Relaxed structures from a DFT study of the aqueous equilibrium [Cr(NH3)5(H2O)]³⁺ + NH3 ⇌ [Cr(NH3)6]³⁺ + H2O

They can include metastable forms and fragments. Learned potentials proposed many of the starting structures.

A dissolved species (1 Cr, 18 H and 6 N atoms, charge +3, quartet), relaxed in B3LYP-D4 in a continuum of water:
25
pbc="F F F"
Cr 0.001 0 0.001
N -1.023 1.337 1.24
H -0.582 1.449 2.159
H -1.1 2.279 0.843
H -1.983 1.027 1.422
N -0.694 -1.546 1.227
H -0.549 -1.338 2.221
H -1.698 -1.719 1.116
H -0.227 -2.442 1.053
N 0.715 1.6 -1.14
H 0.008 1.995 -1.769
H 1.035 2.374 -0.549
H 1.513 1.344 -1.73
N -1.677 -0.143 -1.238
H -2.366 0.598 -1.075
H -2.179 -1.031 -1.128
H -1.424 -0.082 -2.23
N 0.939 -1.398 -1.239
H 1.778 -1.812 -0.819
H 0.319 -2.183 -1.467
H 1.234 -0.999 -2.136
N 1.741 0.151 1.152
H 1.885 -0.652 1.774
H 1.754 0.983 1.75
H 2.579 0.209 0.564

A dissolved species (1 Cr, 18 H and 6 N atoms, charge +3, quartet), relaxed in B3LYP-D4 in a continuum of water:
25
pbc="F F F"
Cr 0.001 0.001 0
N 0.005 2.022 0.53
H -0.703 2.553 0.012
H 0.9 2.486 0.345
H -0.196 2.176 1.524
N -2.076 -0.058 0.228
H -2.574 -0.116 -0.667
H -2.455 0.763 0.713
H -2.375 -0.873 0.773
N 2.084 -0.038 -0.18
H 2.489 -0.869 0.263
H 2.539 0.769 0.259
H 2.404 -0.052 -1.154
N -0.153 0.598 -1.998
H 0.467 1.387 -2.209
H 0.101 -0.145 -2.658
H -1.098 0.9 -2.256
N -0.096 -2.003 -0.591
H 0.781 -2.35 -0.992
H -0.328 -2.635 0.183
H -0.815 -2.153 -1.306
N 0.238 -0.52 2.011
H 0.495 -1.504 2.141
H -0.61 -0.369 2.569
H 0.976 0.029 2.464

A dissolved species (1 Cr, 18 H and 6 N atoms, charge +3, quartet), relaxed in B3LYP-D4 in a continuum of water:
25
pbc="F F F"
Cr 0.001 0.002 -0.003
N -0.245 -0.208 2.063
H -1.18 0.067 2.382
H 0.42 0.347 2.612
H -0.118 -1.181 2.363
N -1.59 1.352 -0.13
H -1.353 2.161 -0.714
H -1.866 1.732 0.781
H -2.436 0.943 -0.539
N 1.654 -1.275 0.056
H 2.045 -1.384 0.997
H 2.421 -0.933 -0.533
H 1.442 -2.222 -0.277
N 0.223 0.111 -2.081
H 0.534 -0.78 -2.481
H -0.653 0.346 -2.559
H 0.908 0.812 -2.381
N 1.279 1.622 0.326
H 2.137 1.352 0.818
H 1.58 2.085 -0.538
H 0.84 2.35 0.899
N -1.322 -1.599 -0.237
H -0.911 -2.496 0.045
H -1.645 -1.724 -1.202
H -2.166 -1.482 0.333

A dissolved species (1 Cr, 18 H and 6 N atoms, charge +3, quartet), relaxed in B3LYP-D4 in a continuum of water:
25
pbc="F F F"
Cr -0.001 0 0
N -1.908 -0.821 -0.259
H -2.022 -1.281 -1.168
H -2.118 -1.533 0.448
H -2.66 -0.126 -0.195
N -0.269 0.038 2.074
H 0.437 -0.521 2.565
H -1.18 -0.323 2.375
H -0.197 0.986 2.459
N 1.905 0.826 0.252
H 2.047 1.238 1.18
H 2.658 0.142 0.125
H 2.087 1.577 -0.422
N 0.371 -0.001 -2.058
H -0.398 -0.389 -2.613
H 1.202 -0.552 -2.299
H 0.54 0.942 -2.424
N 0.723 -1.958 0.133
H 1.732 -2.01 0.306
H 0.276 -2.486 0.891
H 0.552 -2.494 -0.724
N -0.823 1.917 -0.141
H -1.539 2.085 0.574
H -0.131 2.666 -0.034
H -1.282 2.077 -1.044

A dissolved species with 12 outer waters (1 Cr, 42 H, 6 N and 12 O atoms, charge +3, quartet), relaxed in B3LYP-D4 in a continuum of water:
61
pbc="F F F"
Cr 1.064 0.514 -0.544
N -0.654 -0.613 -0.916
H -0.439 -1.497 -1.385
H -1.153 -0.844 -0.051
H -1.334 -0.132 -1.511
N 0.55 0.871 1.446
H 1.376 0.761 2.048
H -0.162 0.228 1.795
H 0.188 1.814 1.606
N 2.841 1.539 -0.137
H 3.23 1.225 0.759
H 3.569 1.391 -0.841
H 2.694 2.556 -0.065
N 1.612 0.266 -2.539
H 0.812 0.439 -3.163
H 1.927 -0.695 -2.726
H 2.363 0.896 -2.834
N 1.966 -1.278 0.025
H 2.863 -1.156 0.502
H 1.355 -1.802 0.669
H 2.122 -1.887 -0.788
N 0.042 2.261 -1.055
H -0.87 2.278 -0.581
H 0.555 3.105 -0.765
H -0.145 2.347 -2.056
O -0.054 -2.585 1.817
H -0.885 -2.057 1.783
H -0.328 -3.513 1.86
O 1.17 -1.397 3.933
H 1.4 -2.024 4.635
H 0.784 -1.944 3.201
O -0.956 0.567 -4.047
H -1.699 0.847 -3.461
H -1.164 0.918 -4.926
O -4.595 -2.095 1.765
H -4.549 -2.972 1.351
H -5.274 -1.623 1.257
O 1.894 4.381 0.006
H 1.704 4.776 0.872
H 2.243 5.112 -0.527
O 1.762 -2.738 -2.631
H 2.303 -3.256 -3.243
H 0.897 -2.606 -3.091
O -2.582 1.64 0.408
H -3.258 2.166 0.86
H -2.491 0.813 0.939
O 3.18 0.086 2.718
H 3.646 0.611 3.385
H 2.566 -0.49 3.232
O -2.189 -0.765 1.79
H -3.051 -1.246 1.788
H -2.006 -0.519 2.73
O -2.981 1.177 -2.276
H -2.912 1.353 -1.306
H -3.745 0.589 -2.376
O -0.68 -2.179 -3.772
H -0.793 -1.212 -3.943
H -0.868 -2.612 -4.618
O -1.3 -0.121 4.311
H -1.165 0.833 4.419
H -0.393 -0.504 4.267
